Relaxed structures from a DFT study of vanadium on Mo's site beside a vacancy of S in free-standing monolayer 2H-MoS2

They can include metastable forms and reference structures, such as a clean host or a free molecule. Learned potentials proposed many of the starting structures, and made any amorphous part.

A slab (Mo35S71V, charge +1), relaxed in HSE06:
107
Lattice="18.902 0 0 -9.451 16.3696 0 0 0 19" pbc="T T F"
S 3.197 1.86 7.926
S 15.705 1.86 7.926
S -1.628 4.562 7.94
S 1.628 4.562 7.94
S -7.883 15.396 7.901
S 7.883 15.396 7.901
S 6.319 1.833 7.975
S 9.451 1.827 7.988
S 12.583 1.833 7.975
S 4.748 4.567 7.994
S 7.883 4.558 7.997
S 11.019 4.558 7.997
S 14.154 4.567 7.994
S -3.164 7.287 7.984
S 0 7.261 7.981
S 3.164 7.287 7.984
S 6.308 7.281 7.997
S 9.451 7.278 8.002
S 12.594 7.281 7.997
S -4.726 9.999 7.987
S -1.576 10 7.981
S 1.576 10 7.981
S 4.726 9.999 7.987
S 7.875 9.994 7.989
S 11.027 9.994 7.989
S -6.288 12.706 7.961
S -3.149 12.73 7.974
S 0 12.732 7.978
S 3.149 12.73 7.974
S 6.288 12.706 7.961
S 9.451 12.7 7.969
S -4.73 15.467 7.962
S -1.574 15.465 7.975
S 1.574 15.465 7.975
S 4.73 15.467 7.962
S 0 1.729 8.344
V 9.451 16.148 9.38
Mo 3.116 0.036 9.469
Mo 6.296 0.01 9.516
Mo 9.451 0.003 9.528
Mo 12.606 0.01 9.516
Mo 15.785 0.036 9.469
Mo 4.745 2.734 9.527
Mo 7.879 2.734 9.539
Mo 11.022 2.734 9.539
Mo 14.157 2.734 9.527
Mo 1.672 2.786 9.474
Mo 17.23 2.786 9.474
Mo 0 5.411 9.504
Mo -3.159 5.474 9.537
Mo 3.159 5.474 9.537
Mo 6.311 5.466 9.547
Mo 12.591 5.466 9.547
Mo -4.728 8.188 9.542
Mo -1.58 8.178 9.528
Mo 1.579 8.178 9.528
Mo 4.728 8.188 9.542
Mo 7.876 8.188 9.548
Mo 11.026 8.188 9.548
Mo -6.299 10.911 9.533
Mo -3.15 10.914 9.529
Mo 0 10.91 9.527
Mo 3.149 10.914 9.529
Mo 6.299 10.911 9.533
Mo 9.451 10.905 9.533
Mo -7.859 13.626 9.499
Mo -4.735 13.642 9.512
Mo -1.578 13.645 9.523
Mo 1.578 13.645 9.523
Mo 4.735 13.641 9.512
Mo 7.859 13.626 9.499
Mo 9.451 5.461 9.55
S -7.939 15.496 10.988
S -4.768 15.484 11.035
S 4.768 15.484 11.035
S 7.938 15.496 10.988
S 3.133 1.825 11.051
S 6.305 1.815 11.079
S 9.451 1.815 11.084
S 12.597 1.815 11.079
S 15.769 1.825 11.051
S -1.575 4.528 11.065
S 1.575 4.528 11.065
S 7.879 4.548 11.097
S 11.023 4.548 11.097
S 4.734 4.552 11.083
S 14.168 4.552 11.083
S 0 7.241 11.058
S -3.15 7.285 11.089
S 3.15 7.285 11.089
S 6.302 7.284 11.098
S 9.451 7.281 11.099
S 12.6 7.284 11.098
S -4.722 10.012 11.085
S -1.573 10.001 11.076
S 1.572 10.001 11.076
S 4.722 10.012 11.085
S 7.875 10.012 11.089
S 11.027 10.012 11.089
S -6.301 12.74 11.07
S -3.158 12.743 11.068
S 0 12.736 11.07
S 3.158 12.743 11.068
S 6.301 12.74 11.07
S 9.451 12.742 11.054
S -1.585 15.463 11.07
S 1.585 15.463 11.07

A slab (Mo35S71V, net moment 3 μB), relaxed in HSE06:
107
Lattice="18.902 0 0 -9.451 16.3696 0 0 0 19" pbc="T T F"
S 15.727 1.811 7.939
S -1.596 4.6 7.919
S -7.835 15.414 7.887
S 7.821 15.426 7.917
S 3.167 1.849 7.954
S 6.307 1.829 8.001
S 9.449 1.823 8.011
S 12.589 1.824 7.993
S 1.61 4.538 7.958
S 4.736 4.556 8.009
S 7.878 4.552 8.017
S 11.023 4.551 8.014
S 14.168 4.556 7.994
S -3.158 7.29 7.996
S 0.007 7.284 7.989
S 3.158 7.273 8.004
S 6.304 7.274 8.015
S 9.452 7.274 8.016
S 12.599 7.278 8.01
S -4.723 10.002 8.004
S -1.575 10.006 8
S 1.575 10.002 8.002
S 4.722 9.993 8.005
S 7.874 9.993 8.003
S 11.031 9.995 8.003
S -6.284 12.713 7.981
S -3.145 12.729 7.998
S -0.002 12.73 8.003
S 3.139 12.721 7.997
S 6.286 12.706 7.978
S 9.457 12.71 7.968
S 4.688 15.442 7.973
S -4.71 15.461 7.978
S -1.572 15.461 8.001
S 1.564 15.459 8.002
S -0.002 1.769 8.055
V 9.509 16.226 9.342
Mo -1.588 2.819 9.426
Mo 3.143 0.026 9.486
Mo 6.299 0.004 9.541
Mo 12.597 0.002 9.539
Mo 1.582 2.743 9.48
Mo 4.724 2.733 9.545
Mo 14.183 2.728 9.525
Mo 0.005 5.436 9.508
Mo -3.145 5.462 9.533
Mo -1.574 8.183 9.542
Mo 1.579 8.18 9.546
Mo -6.297 10.913 9.548
Mo 6.297 10.908 9.546
Mo 9.452 10.913 9.54
Mo -7.87 13.636 9.501
Mo -4.729 13.644 9.533
Mo -1.577 13.642 9.55
Mo 1.573 13.639 9.55
Mo 4.721 13.634 9.532
Mo 7.876 13.635 9.497
Mo 6.28 16.349 9.489
Mo 9.448 0.001 9.554
Mo 7.875 2.731 9.56
Mo 11.028 2.728 9.556
Mo 3.147 5.453 9.551
Mo 6.303 5.459 9.565
Mo 9.453 5.458 9.566
Mo 12.605 5.459 9.555
Mo -4.725 8.187 9.555
Mo 4.724 8.181 9.559
Mo 7.877 8.185 9.562
Mo 11.028 8.185 9.56
Mo -3.149 10.913 9.55
Mo 0 10.91 9.551
Mo 3.149 10.909 9.551
S 15.829 1.818 11.019
S -7.936 15.528 11.001
S 7.931 15.518 10.97
S 3.098 1.818 11.052
S 6.29 1.815 11.097
S 9.453 1.818 11.105
S 12.621 1.819 11.09
S -1.543 4.521 11.065
S 1.546 4.504 11.066
S 4.72 4.543 11.101
S 7.876 4.546 11.113
S 11.034 4.546 11.107
S 14.193 4.538 11.085
S 0.002 7.25 11.075
S -3.143 7.27 11.093
S 3.143 7.268 11.102
S 6.3 7.279 11.111
S 9.454 7.279 11.111
S 12.606 7.276 11.106
S -4.724 10.009 11.101
S -1.574 9.998 11.096
S 1.573 9.997 11.098
S 4.725 10.005 11.102
S 7.878 10.015 11.098
S 11.026 10.014 11.098
S -3.159 12.739 11.092
S -0.002 12.731 11.098
S 3.154 12.732 11.094
S 6.315 12.745 11.074
S -6.313 12.751 11.078
S 9.456 12.757 11.061
S -4.758 15.478 11.063
S -1.585 15.462 11.097
S 1.578 15.461 11.096
S 4.734 15.459 11.069

A slab (Mo35S71V, charge -1), relaxed in r2SCAN+rVV10:
107
Lattice="19.0338 0 0 -9.5169 16.4837 0 0 0 19" pbc="T T F"
S 0 1.772 7.895
S 3.158 1.852 7.916
S 15.875 1.852 7.917
S -1.594 4.555 7.918
S 1.594 4.555 7.918
S -7.976 15.571 7.918
S 7.975 15.572 7.918
S 6.339 1.837 7.974
S 9.517 1.835 7.988
S 12.694 1.837 7.975
S 4.759 4.58 7.975
S 7.93 4.579 7.994
S 11.103 4.579 7.994
S 14.274 4.58 7.975
S -3.175 7.319 7.973
S 0 7.329 7.954
S 3.174 7.319 7.973
S 6.345 7.325 7.991
S 9.517 7.325 7.998
S 12.688 7.325 7.992
S -4.761 10.07 7.983
S -1.589 10.074 7.974
S 1.588 10.074 7.974
S 4.76 10.071 7.984
S 7.93 10.07 7.988
S 11.103 10.07 7.988
S -6.349 12.82 7.965
S -3.174 12.82 7.974
S 0 12.822 7.976
S 3.174 12.82 7.974
S 6.349 12.82 7.965
S 9.517 12.813 7.963
S -4.765 15.569 7.952
S -1.587 15.571 7.976
S 1.587 15.571 7.976
S 4.764 15.569 7.953
V 0 0.018 9.392
Mo -1.525 2.721 9.433
Mo 1.525 2.721 9.434
Mo 3.137 0.025 9.47
Mo 6.33 0.002 9.522
Mo 9.517 0 9.535
Mo 12.703 0.002 9.522
Mo 15.896 0.025 9.47
Mo 4.733 2.747 9.515
Mo 7.922 2.744 9.542
Mo 11.111 2.744 9.542
Mo 14.3 2.747 9.515
Mo -3.157 5.475 9.516
Mo 0 5.464 9.477
Mo 3.156 5.475 9.516
Mo 6.336 5.491 9.543
Mo 12.697 5.491 9.543
Mo -4.752 8.237 9.539
Mo -1.584 8.233 9.521
Mo 1.584 8.233 9.521
Mo 4.751 8.237 9.539
Mo 7.928 8.243 9.549
Mo 11.105 8.243 9.549
Mo -6.345 10.997 9.536
Mo -3.173 10.99 9.532
Mo 0 10.987 9.529
Mo 3.172 10.989 9.532
Mo 6.345 10.997 9.536
Mo 9.517 10.995 9.537
Mo -4.77 13.743 9.518
Mo -1.59 13.738 9.529
Mo 1.589 13.738 9.53
Mo 4.769 13.743 9.519
Mo 7.942 13.752 9.504
Mo 11.092 13.752 9.504
Mo 9.517 5.492 9.552
S 3.067 1.828 11.03
S 15.966 1.828 11.03
S -1.528 4.5 11.037
S 1.528 4.5 11.037
S -8.023 15.671 10.98
S 8.023 15.671 10.98
S 6.312 1.827 11.082
S 9.517 1.827 11.094
S 12.721 1.827 11.082
S 4.732 4.565 11.082
S 7.921 4.572 11.101
S 11.112 4.573 11.101
S 14.302 4.565 11.083
S -3.154 7.303 11.081
S 0 7.289 11.057
S 3.154 7.303 11.081
S 6.334 7.324 11.1
S 9.517 7.328 11.105
S 12.699 7.324 11.1
S -4.756 10.077 11.091
S -1.584 10.064 11.081
S 1.584 10.064 11.081
S 4.755 10.077 11.091
S 7.929 10.086 11.096
S 11.104 10.086 11.096
S -3.183 12.829 11.08
S 0 12.821 11.083
S 3.183 12.829 11.081
S 9.517 12.85 11.074
S -6.362 12.85 11.077
S 6.361 12.85 11.077
S -4.807 15.589 11.054
S -1.6 15.57 11.083
S 1.599 15.571 11.083
S 4.806 15.589 11.055

A slab (Mo35S71V, charge -1, net moment 2 μB), relaxed in r2SCAN+rVV10:
107
Lattice="19.0338 0 0 -9.5169 16.4837 0 0 0 19" pbc="T T F"
S 3.183 1.853 7.932
S 15.85 1.853 7.932
S -1.611 4.583 7.927
S 1.61 4.583 7.927
S -7.901 15.524 7.884
S 7.9 15.525 7.885
S -0.001 1.763 8.044
S 6.348 1.839 7.988
S 9.517 1.836 8.003
S 12.686 1.839 7.988
S 4.764 4.585 7.993
S 7.931 4.581 8.008
S 11.102 4.581 8.008
S 14.269 4.585 7.993
S -3.177 7.326 7.985
S 0 7.332 7.968
S 3.176 7.326 7.985
S 6.345 7.324 8.002
S 9.517 7.323 8.007
S 12.688 7.324 8.002
S -4.754 10.065 7.99
S -1.586 10.073 7.984
S 1.585 10.073 7.984
S 4.753 10.066 7.991
S 7.927 10.064 7.991
S 11.106 10.064 7.991
S -6.327 12.799 7.96
S -3.165 12.816 7.981
S 0 12.82 7.987
S 3.164 12.816 7.982
S 6.326 12.799 7.961
S 9.516 12.803 7.957
S -4.745 15.566 7.961
S -1.582 15.57 7.988
S 1.582 15.57 7.989
S 4.745 15.566 7.962
V 9.518 16.341 9.333
Mo 3.16 0.019 9.475
Mo 6.34 0 9.534
Mo 12.693 0.001 9.535
Mo 15.874 0.019 9.476
Mo 4.747 2.748 9.532
Mo 14.286 2.748 9.532
Mo -1.573 2.783 9.452
Mo 1.572 2.782 9.452
Mo -3.16 5.492 9.537
Mo 0 5.473 9.495
Mo 3.16 5.492 9.537
Mo -1.586 8.237 9.534
Mo 1.585 8.237 9.534
Mo -6.339 10.989 9.54
Mo -3.169 10.988 9.542
Mo 0 10.986 9.541
Mo 3.168 10.988 9.542
Mo 6.338 10.989 9.54
Mo 9.517 10.99 9.534
Mo -7.917 13.733 9.49
Mo -4.76 13.735 9.523
Mo -1.587 13.736 9.542
Mo 1.586 13.736 9.542
Mo 4.76 13.735 9.524
Mo 7.917 13.733 9.49
Mo 9.517 -0.002 9.55
Mo 7.925 2.746 9.557
Mo 11.108 2.747 9.557
Mo 6.34 5.496 9.558
Mo 9.517 5.494 9.565
Mo 12.693 5.496 9.558
Mo -4.753 8.239 9.551
Mo 4.753 8.239 9.551
Mo 7.928 8.243 9.557
Mo 11.105 8.243 9.557
S 3.089 1.834 11.04
S 15.944 1.834 11.04
S -8.005 15.633 10.98
S 8.005 15.633 10.98
S 6.322 1.825 11.098
S 9.516 1.827 11.11
S 12.711 1.825 11.098
S -1.542 4.534 11.067
S 1.541 4.533 11.066
S 4.739 4.57 11.097
S 7.924 4.576 11.116
S 11.109 4.576 11.116
S 14.294 4.571 11.097
S -3.159 7.316 11.098
S 0 7.297 11.071
S 3.158 7.316 11.098
S 6.338 7.329 11.112
S 9.517 7.331 11.115
S 12.696 7.329 11.112
S -4.755 10.077 11.101
S -1.584 10.067 11.095
S 1.583 10.066 11.095
S 4.754 10.077 11.101
S 7.931 10.088 11.099
S 11.102 10.088 11.099
S -6.355 12.839 11.078
S -3.18 12.826 11.091
S 0 12.819 11.097
S 3.18 12.826 11.092
S 6.355 12.839 11.079
S 9.517 12.852 11.055
S -4.796 15.583 11.061
S -1.597 15.567 11.098
S 1.596 15.567 11.098
S 4.796 15.583 11.062

A slab (Mo35S71V, charge -1), relaxed in HSE06:
107
Lattice="18.902 0 0 -9.451 16.3696 0 0 0 19" pbc="T T F"
S 0 1.756 7.903
S 3.135 1.841 7.927
S 15.766 1.841 7.927
S -1.584 4.519 7.928
S 1.584 4.519 7.927
S -7.925 15.467 7.929
S 7.925 15.467 7.929
S 6.296 1.825 7.983
S 9.451 1.823 7.996
S 12.606 1.825 7.983
S 4.727 4.549 7.984
S 7.875 4.549 8.002
S 11.026 4.548 8.002
S 14.175 4.549 7.984
S -3.153 7.267 7.981
S 0 7.277 7.961
S 3.153 7.267 7.981
S 6.301 7.274 8
S 9.451 7.274 8.006
S 12.601 7.274 8
S -4.728 10.001 7.992
S -1.578 10.004 7.981
S 1.577 10.004 7.981
S 4.728 10.001 7.992
S 7.876 10.001 7.997
S 11.026 10.001 7.997
S -6.307 12.732 7.974
S -3.153 12.732 7.982
S 0 12.734 7.983
S 3.153 12.732 7.982
S 6.307 12.732 7.974
S 9.451 12.725 7.972
S -4.732 15.462 7.961
S -1.576 15.464 7.984
S 1.576 15.464 7.984
S 4.732 15.462 7.961
V 0 0.019 9.394
Mo -1.511 2.7 9.435
Mo 1.511 2.7 9.435
Mo 3.117 0.028 9.471
Mo 6.286 0.003 9.522
Mo 9.451 0 9.535
Mo 12.615 0.003 9.522
Mo 15.785 0.028 9.472
Mo 4.701 2.729 9.516
Mo 7.868 2.726 9.542
Mo 11.034 2.726 9.542
Mo 14.201 2.729 9.516
Mo -3.135 5.436 9.517
Mo 0 5.425 9.476
Mo 3.135 5.436 9.517
Mo 6.293 5.454 9.544
Mo 12.609 5.454 9.544
Mo -4.719 8.179 9.539
Mo -1.573 8.176 9.52
Mo 1.573 8.176 9.52
Mo 4.719 8.179 9.539
Mo 7.873 8.186 9.549
Mo 11.029 8.186 9.549
Mo -6.302 10.921 9.536
Mo -3.151 10.914 9.531
Mo 0 10.911 9.528
Mo 3.151 10.914 9.531
Mo 6.302 10.921 9.536
Mo 9.451 10.919 9.537
Mo -4.738 13.649 9.518
Mo -1.579 13.644 9.529
Mo 1.578 13.644 9.529
Mo 4.737 13.649 9.519
Mo 7.889 13.657 9.505
Mo 11.013 13.657 9.505
Mo 9.451 5.455 9.552
S 3.048 1.817 11.024
S 15.854 1.817 11.024
S -1.516 4.468 11.03
S 1.516 4.468 11.03
S 0 7.238 11.047
S -4.773 15.482 11.046
S 4.773 15.482 11.047
S -7.968 15.564 10.973
S 7.968 15.565 10.973
S 6.269 1.814 11.074
S 9.451 1.815 11.086
S 12.633 1.814 11.074
S 4.7 4.534 11.076
S 7.867 4.541 11.093
S 11.035 4.542 11.093
S 14.202 4.534 11.076
S -3.132 7.252 11.073
S 3.132 7.252 11.073
S 6.291 7.273 11.092
S 9.451 7.277 11.097
S 12.611 7.274 11.092
S -4.723 10.007 11.082
S -1.573 9.995 11.072
S 1.573 9.995 11.072
S 4.723 10.007 11.082
S 7.874 10.016 11.088
S 11.028 10.016 11.088
S -3.161 12.741 11.071
S 0 12.733 11.074
S 3.161 12.741 11.071
S -6.318 12.762 11.069
S 6.318 12.762 11.069
S 9.451 12.76 11.067
S -1.589 15.463 11.074
S 1.588 15.463 11.074

A slab (Mo35S71V, charge -1, net moment 2 μB), relaxed in HSE06:
107
Lattice="18.902 0 0 -9.451 16.3696 0 0 0 19" pbc="T T F"
S 3.167 1.841 7.942
S 15.734 1.842 7.942
S -1.602 4.546 7.935
S 1.601 4.545 7.935
S -7.839 15.421 7.892
S 7.837 15.421 7.892
S -0.002 1.748 8.037
S 6.307 1.827 7.997
S 9.451 1.824 8.013
S 12.595 1.827 7.998
S 4.733 4.554 8.001
S 7.877 4.551 8.016
S 11.024 4.551 8.016
S 14.168 4.555 8
S -3.155 7.275 7.993
S 0 7.278 7.976
S 3.155 7.275 7.993
S 6.301 7.275 8.009
S 9.45 7.274 8.014
S 12.6 7.275 8.009
S -4.72 9.996 7.998
S -1.575 10.003 7.992
S 1.574 10.003 7.992
S 4.72 9.997 7.998
S 7.872 9.997 7.997
S 11.03 9.997 7.998
S -6.281 12.713 7.969
S -3.142 12.728 7.991
S 0 12.732 7.997
S 3.142 12.728 7.991
S 6.281 12.713 7.969
S 9.451 12.719 7.966
S -4.71 15.461 7.973
S -1.57 15.462 7.998
S 1.57 15.462 7.998
S 4.71 15.461 7.973
V 9.451 16.226 9.338
Mo 3.144 0.026 9.48
Mo 6.299 0.001 9.537
Mo 12.603 0.002 9.537
Mo 15.757 0.027 9.479
Mo 4.718 2.732 9.533
Mo 14.183 2.733 9.533
Mo -1.568 2.756 9.451
Mo 1.567 2.754 9.451
Mo 0 5.43 9.495
Mo -3.14 5.453 9.536
Mo 3.139 5.453 9.536
Mo -1.575 8.179 9.534
Mo 1.574 8.179 9.534
Mo -6.294 10.914 9.539
Mo -3.147 10.911 9.542
Mo 0 10.91 9.541
Mo 3.146 10.911 9.542
Mo 6.294 10.914 9.539
Mo 9.451 10.916 9.532
Mo -7.86 13.639 9.49
Mo -4.726 13.641 9.525
Mo -1.575 13.641 9.543
Mo 1.575 13.641 9.543
Mo 4.726 13.641 9.525
Mo 7.86 13.639 9.49
Mo 9.451 0 9.552
Mo 7.872 2.729 9.558
Mo 11.029 2.73 9.558
Mo 6.297 5.46 9.558
Mo 9.45 5.458 9.564
Mo 12.603 5.46 9.558
Mo -4.721 8.182 9.55
Mo 4.72 8.182 9.55
Mo 7.873 8.188 9.556
Mo 11.028 8.188 9.556
S 3.078 1.822 11.036
S 15.823 1.824 11.037
S 9.451 12.765 11.045
S -7.945 15.522 10.978
S 7.945 15.522 10.977
S 6.282 1.814 11.091
S 9.451 1.816 11.103
S 12.62 1.815 11.091
S -1.534 4.5 11.056
S 1.533 4.499 11.056
S 4.709 4.541 11.089
S 7.87 4.547 11.108
S 11.031 4.547 11.108
S 14.192 4.542 11.09
S 0 7.243 11.062
S -3.137 7.265 11.089
S 3.137 7.265 11.089
S 6.294 7.28 11.103
S 9.45 7.283 11.106
S 12.607 7.28 11.103
S -4.722 10.008 11.092
S -1.573 9.996 11.086
S 1.572 9.995 11.086
S 4.722 10.008 11.092
S 7.876 10.02 11.09
S 11.025 10.02 11.09
S -3.158 12.737 11.084
S 0 12.729 11.09
S 3.157 12.737 11.084
S -6.311 12.75 11.071
S 6.311 12.751 11.07
S -4.76 15.475 11.056
S -1.584 15.459 11.092
S 1.584 15.459 11.092
S 4.76 15.476 11.056

A slab (Mo35S71V, charge -2, net moment 1 μB), relaxed in r2SCAN+rVV10:
107
Lattice="19.0338 0 0 -9.5169 16.4837 0 0 0 19" pbc="T T F"
S 0.004 1.769 7.896
S 3.164 1.844 7.921
S 15.877 1.847 7.928
S -1.592 4.566 7.917
S 1.598 4.585 7.904
S 7.923 15.544 7.89
S -7.93 15.552 7.897
S 6.341 1.834 7.984
S 9.518 1.833 8.002
S 12.696 1.834 7.987
S 4.758 4.581 7.978
S 7.931 4.576 8.003
S 11.107 4.575 8.005
S 14.28 4.577 7.985
S -3.172 7.321 7.976
S -0.001 7.345 7.95
S 3.174 7.329 7.971
S 6.343 7.323 7.993
S 9.519 7.32 8.002
S 12.693 7.32 7.997
S -4.755 10.068 7.987
S -1.588 10.08 7.977
S 1.585 10.082 7.975
S 4.754 10.07 7.983
S 7.927 10.066 7.985
S 11.107 10.066 7.987
S -6.336 12.811 7.961
S -3.169 12.821 7.981
S -0.002 12.826 7.984
S 3.165 12.821 7.978
S 6.331 12.808 7.958
S 9.516 12.808 7.954
S -4.756 15.568 7.96
S -1.585 15.571 7.988
S 1.583 15.571 7.988
S 4.752 15.567 7.959
V 9.494 16.436 9.344
Mo -1.509 2.742 9.438
Mo 1.52 2.774 9.418
Mo 3.149 0.018 9.477
Mo 6.333 -0.001 9.533
Mo 15.883 0.014 9.476
Mo 4.731 2.747 9.516
Mo 14.305 2.744 9.524
Mo -3.15 5.479 9.521
Mo 0.003 5.485 9.474
Mo 3.153 5.488 9.514
Mo 6.335 5.492 9.547
Mo -4.748 8.236 9.544
Mo -1.583 8.241 9.523
Mo 1.583 8.243 9.521
Mo 4.75 8.239 9.54
Mo 7.927 8.241 9.549
Mo -6.341 10.993 9.536
Mo -3.17 10.99 9.538
Mo -0.001 10.991 9.535
Mo 3.168 10.991 9.535
Mo 6.338 10.992 9.533
Mo 9.516 10.992 9.529
Mo -7.932 13.743 9.489
Mo -4.764 13.74 9.523
Mo -1.588 13.738 9.54
Mo 1.586 13.738 9.539
Mo 4.761 13.738 9.521
Mo 7.924 13.739 9.488
Mo -0.001 16.481 9.549
Mo 3.182 16.481 9.534
Mo 7.921 2.743 9.553
Mo 11.114 2.742 9.555
Mo 9.518 5.49 9.559
Mo 12.702 5.489 9.552
Mo 11.108 8.24 9.551
S 3.05 1.842 11.019
S 15.982 1.826 11.031
S -1.513 4.512 11.046
S 1.523 4.523 11.045
S 8.013 15.645 10.978
S -8.03 15.653 10.97
S 6.306 1.827 11.09
S 9.516 1.827 11.107
S 12.726 1.824 11.093
S 4.725 4.567 11.081
S 7.919 4.574 11.108
S 11.115 4.573 11.11
S 14.311 4.563 11.089
S -3.15 7.305 11.086
S 0.001 7.301 11.057
S 3.152 7.309 11.082
S 6.333 7.325 11.101
S 9.517 7.329 11.108
S 12.702 7.324 11.104
S -4.755 10.076 11.094
S -1.584 10.067 11.087
S 1.583 10.067 11.086
S 4.753 10.076 11.092
S 7.929 10.086 11.092
S 11.103 10.087 11.093
S -6.363 12.847 11.074
S -3.183 12.827 11.089
S -0.001 12.82 11.094
S 3.18 12.826 11.087
S 6.358 12.843 11.074
S 9.514 12.851 11.055
S -4.804 15.585 11.064
S -1.6 15.569 11.096
S 1.597 15.568 11.096
S 4.801 15.582 11.062

A slab (Mo35S71V, charge -2, net moment 3 μB), relaxed in r2SCAN+rVV10:
107
Lattice="19.0338 0 0 -9.5169 16.4837 0 0 0 19" pbc="T T F"
S 3.224 1.829 7.897
S 15.809 1.83 7.897
S -1.6 4.616 7.902
S 1.599 4.617 7.901
S -7.908 15.536 7.894
S 7.908 15.538 7.894
S -0.001 1.78 8.037
S 6.363 1.829 7.975
S 9.517 1.83 7.994
S 12.67 1.829 7.975
S 4.767 4.585 7.976
S 7.934 4.58 7.996
S 11.099 4.58 7.996
S 14.264 4.586 7.975
S -3.177 7.34 7.975
S -0.001 7.338 7.967
S 3.176 7.34 7.973
S 6.345 7.33 7.994
S 9.516 7.329 8.001
S 12.687 7.33 7.994
S -4.754 10.072 7.99
S -1.585 10.078 7.985
S 1.584 10.078 7.984
S 4.754 10.073 7.989
S 7.927 10.073 7.99
S 11.106 10.073 7.99
S -6.328 12.805 7.963
S -3.162 12.814 7.982
S 0 12.818 7.989
S 3.161 12.814 7.982
S 6.328 12.806 7.963
S 9.517 12.815 7.964
S -4.739 15.557 7.957
S -1.578 15.562 7.985
S 1.578 15.562 7.984
S 4.738 15.558 7.957
Mo 1.649 2.771 9.405
Mo 17.384 2.772 9.406
V 9.518 16.371 9.353
Mo 3.175 0.012 9.475
Mo 15.858 0.015 9.475
Mo 4.761 2.737 9.512
Mo 7.93 2.744 9.546
Mo 11.103 2.745 9.546
Mo 14.272 2.738 9.512
Mo -3.162 5.499 9.512
Mo -0.001 5.481 9.49
Mo 3.16 5.501 9.512
Mo 6.342 5.496 9.543
Mo 12.69 5.496 9.543
Mo -4.754 8.242 9.545
Mo -1.586 8.243 9.531
Mo 1.585 8.243 9.531
Mo 4.753 8.243 9.544
Mo -6.338 10.993 9.54
Mo -3.168 10.989 9.544
Mo 0 10.987 9.544
Mo 3.167 10.989 9.543
Mo 6.339 10.994 9.54
Mo 9.517 10.996 9.534
Mo -7.914 13.741 9.496
Mo -4.754 13.732 9.524
Mo -1.584 13.733 9.543
Mo 1.584 13.734 9.542
Mo 4.754 13.733 9.523
Mo 7.915 13.742 9.495
Mo -3.169 16.478 9.529
Mo 0 16.478 9.545
Mo 3.168 16.479 9.528
Mo 9.516 5.495 9.554
Mo 7.928 8.247 9.551
Mo 11.105 8.247 9.551
S 3.115 1.825 11.037
S 15.917 1.827 11.038
S -1.561 4.52 11.036
S 1.559 4.52 11.036
S -8 15.643 10.986
S 8 15.644 10.986
S 6.329 1.824 11.087
S 9.517 1.827 11.102
S 12.705 1.825 11.087
S 4.736 4.568 11.072
S 7.923 4.576 11.103
S 11.109 4.576 11.103
S 14.295 4.568 11.073
S -3.16 7.313 11.088
S 0 7.298 11.068
S 3.16 7.313 11.088
S 6.337 7.326 11.102
S 9.516 7.332 11.106
S 12.695 7.326 11.102
S -4.755 10.076 11.099
S -1.584 10.066 11.097
S 1.583 10.066 11.097
S 4.755 10.077 11.099
S 7.931 10.09 11.097
S 11.103 10.09 11.097
S -6.352 12.843 11.081
S -3.177 12.824 11.094
S 0 12.818 11.099
S 3.177 12.824 11.093
S 6.352 12.844 11.08
S 9.516 12.858 11.056
S -4.785 15.578 11.061
S -1.593 15.566 11.096
S 1.593 15.566 11.096
S 4.785 15.578 11.06

A slab (Mo35S71V, charge -2, net moment 3 μB), relaxed in HSE06:
107
Lattice="18.902 0 0 -9.451 16.3696 0 0 0 19" pbc="T T F"
S 3.209 1.815 7.908
S 15.693 1.816 7.906
S -1.589 4.585 7.911
S 1.589 4.586 7.911
S -7.846 15.429 7.904
S 7.847 15.43 7.904
S 0 1.766 8.03
S 6.322 1.815 7.986
S 9.451 1.816 8.003
S 12.58 1.815 7.985
S 7.879 4.548 8.003
S 11.022 4.548 8.003
S 4.736 4.553 7.985
S 14.165 4.554 7.984
S -3.155 7.29 7.982
S 0 7.285 7.979
S 3.154 7.29 7.982
S 6.302 7.28 8.001
S 9.451 7.278 8.008
S 12.599 7.28 8.001
S -4.721 10.003 7.998
S -1.573 10.007 7.994
S 1.573 10.007 7.994
S 4.721 10.004 7.998
S 7.873 10.004 7.998
S 11.029 10.005 7.998
S -6.282 12.718 7.973
S -3.139 12.725 7.993
S 0 12.728 7.999
S 3.139 12.725 7.992
S 6.282 12.719 7.973
S 9.451 12.729 7.976
S 4.704 15.45 7.97
S -4.704 15.45 7.971
S -1.567 15.453 7.995
S 1.567 15.453 7.995
Mo 1.644 2.747 9.406
Mo 17.257 2.747 9.405
V 9.451 16.258 9.357
Mo 3.158 0.016 9.483
Mo 15.743 0.017 9.481
Mo 4.732 2.719 9.515
Mo 7.877 2.726 9.547
Mo 11.025 2.726 9.547
Mo 14.17 2.72 9.513
Mo -0.001 5.441 9.494
Mo -3.142 5.462 9.511
Mo 3.141 5.463 9.512
Mo 6.3 5.459 9.542
Mo 12.601 5.458 9.542
Mo -4.721 8.186 9.544
Mo -1.575 8.185 9.533
Mo 1.575 8.185 9.533
Mo 4.721 8.186 9.544
Mo 7.873 8.19 9.55
Mo 11.028 8.19 9.55
Mo -6.294 10.917 9.541
Mo -3.145 10.912 9.545
Mo 0 10.91 9.545
Mo 3.145 10.912 9.544
Mo 6.294 10.917 9.54
Mo 9.451 10.92 9.535
Mo -7.857 13.644 9.498
Mo -4.72 13.637 9.528
Mo -1.573 13.638 9.545
Mo 1.573 13.638 9.545
Mo 4.72 13.636 9.527
Mo 7.858 13.645 9.498
Mo -3.144 16.364 9.533
Mo 0 16.364 9.548
Mo 3.144 16.365 9.532
Mo 9.451 5.458 9.552
S 3.101 1.815 11.035
S 15.8 1.816 11.034
S -1.555 4.487 11.027
S 1.554 4.488 11.028
S 9.451 12.769 11.049
S -7.942 15.53 10.985
S 7.941 15.53 10.984
S 6.288 1.813 11.081
S 9.451 1.815 11.095
S 12.614 1.813 11.081
S 4.706 4.538 11.065
S 7.869 4.546 11.095
S 11.032 4.546 11.094
S 14.195 4.538 11.064
S 0 7.246 11.062
S -3.14 7.261 11.08
S 3.14 7.262 11.08
S 6.295 7.276 11.093
S 9.451 7.281 11.096
S 12.607 7.276 11.093
S -4.723 10.006 11.091
S -1.573 9.995 11.09
S 1.573 9.995 11.09
S 4.723 10.006 11.091
S 7.876 10.019 11.088
S 11.026 10.019 11.088
S -3.154 12.734 11.088
S 0 12.728 11.093
S 3.154 12.734 11.088
S -6.307 12.752 11.075
S 6.308 12.753 11.074
S -4.749 15.469 11.058
S -1.581 15.457 11.091
S 1.581 15.457 11.091
S 4.749 15.47 11.057
